Relaxed crystal structures

HfTaRh2 (I4/mmm), relaxed in PBE:
{"group": "I4/mmm", "cell": {"a": 4.236, "c": 7.436}, "sites": [["Hf", "2a", 0, 0, 0], ["Ta", "2b", 0, 0, 0.5], ["Rh", "4d", 0, 0.5, 0.25]]}

TaRh (P4/mmm), relaxed in PBE:
{"group": "P4/mmm", "cell": {"a": 2.875, "c": 3.851}, "sites": [["Ta", "1a", 0, 0, 0], ["Rh", "1d", 0.5, 0.5, 0.5]]}

HfTaRh2 (P4/mmm), relaxed in PBE:
{"group": "P4/mmm", "cell": {"a": 2.989, "c": 7.462}, "sites": [["Hf", "1a", 0, 0, 0], ["Ta", "1b", 0, 0, 0.5], ["Rh", "2h", 0.5, 0.5, 0.2571]]}

YRh3B (Pm-3m), relaxed in PBE:
{"group": "Pm-3m", "cell": {"a": 4.2}, "sites": [["Y", "1a", 0, 0, 0], ["B", "1b", 0.5, 0.5, 0.5], ["Rh", "3c", 0, 0.5, 0.5]]}

Ta3Rh4Al (P4/mmm), relaxed in PBE:
{"group": "P4/mmm", "cell": {"a": 4.108, "c": 7.315}, "sites": [["Al", "1a", 0, 0, 0], ["Ta", "1c", 0.5, 0.5, 0], ["Ta", "1b", 0, 0, 0.5], ["Ta", "1d", 0.5, 0.5, 0.5], ["Rh", "4i", 0, 0.5, 0.2294]]}

ScTa3Rh4 (P4/mmm), relaxed in PBE:
{"group": "P4/mmm", "cell": {"a": 4.187, "c": 7.363}, "sites": [["Sc", "1a", 0, 0, 0], ["Ta", "1c", 0.5, 0.5, 0], ["Ta", "1b", 0, 0, 0.5], ["Ta", "1d", 0.5, 0.5, 0.5], ["Rh", "4i", 0, 0.5, 0.2411]]}

HfTa2Rh4Al (P4/mmm), relaxed in PBE:
{"group": "P4/mmm", "cell": {"a": 4.147, "c": 7.314}, "sites": [["Al", "1a", 0, 0, 0], ["Hf", "1c", 0.5, 0.5, 0], ["Ta", "1b", 0, 0, 0.5], ["Ta", "1d", 0.5, 0.5, 0.5], ["Rh", "4i", 0, 0.5, 0.2392]]}

Ta3Rh4Sn (P4/mmm), relaxed in PBE:
{"group": "P4/mmm", "cell": {"a": 4.106, "c": 7.66}, "sites": [["Sn", "1a", 0, 0, 0], ["Ta", "1c", 0.5, 0.5, 0], ["Ta", "1b", 0, 0, 0.5], ["Ta", "1d", 0.5, 0.5, 0.5], ["Rh", "4i", 0, 0.5, 0.2469]]}

Hf3Ta5Rh10Al2 (P4/mmm), relaxed in PBE:
{"group": "P4/mmm", "cell": {"a": 4.167, "c": 18.327}, "sites": [["Hf", "1a", 0, 0, 0], ["Ta", "1c", 0.5, 0.5, 0], ["Rh", "4i", 0, 0.5, 0.1056], ["Al", "2g", 0, 0, 0.1988], ["Hf", "2h", 0.5, 0.5, 0.1995], ["Rh", "4i", 0, 0.5, 0.294], ["Ta", "2g", 0, 0, 0.3966], ["Ta", "2h", 0.5, 0.5, 0.3977], ["Rh", "2e", 0, 0.5, 0.5]]}
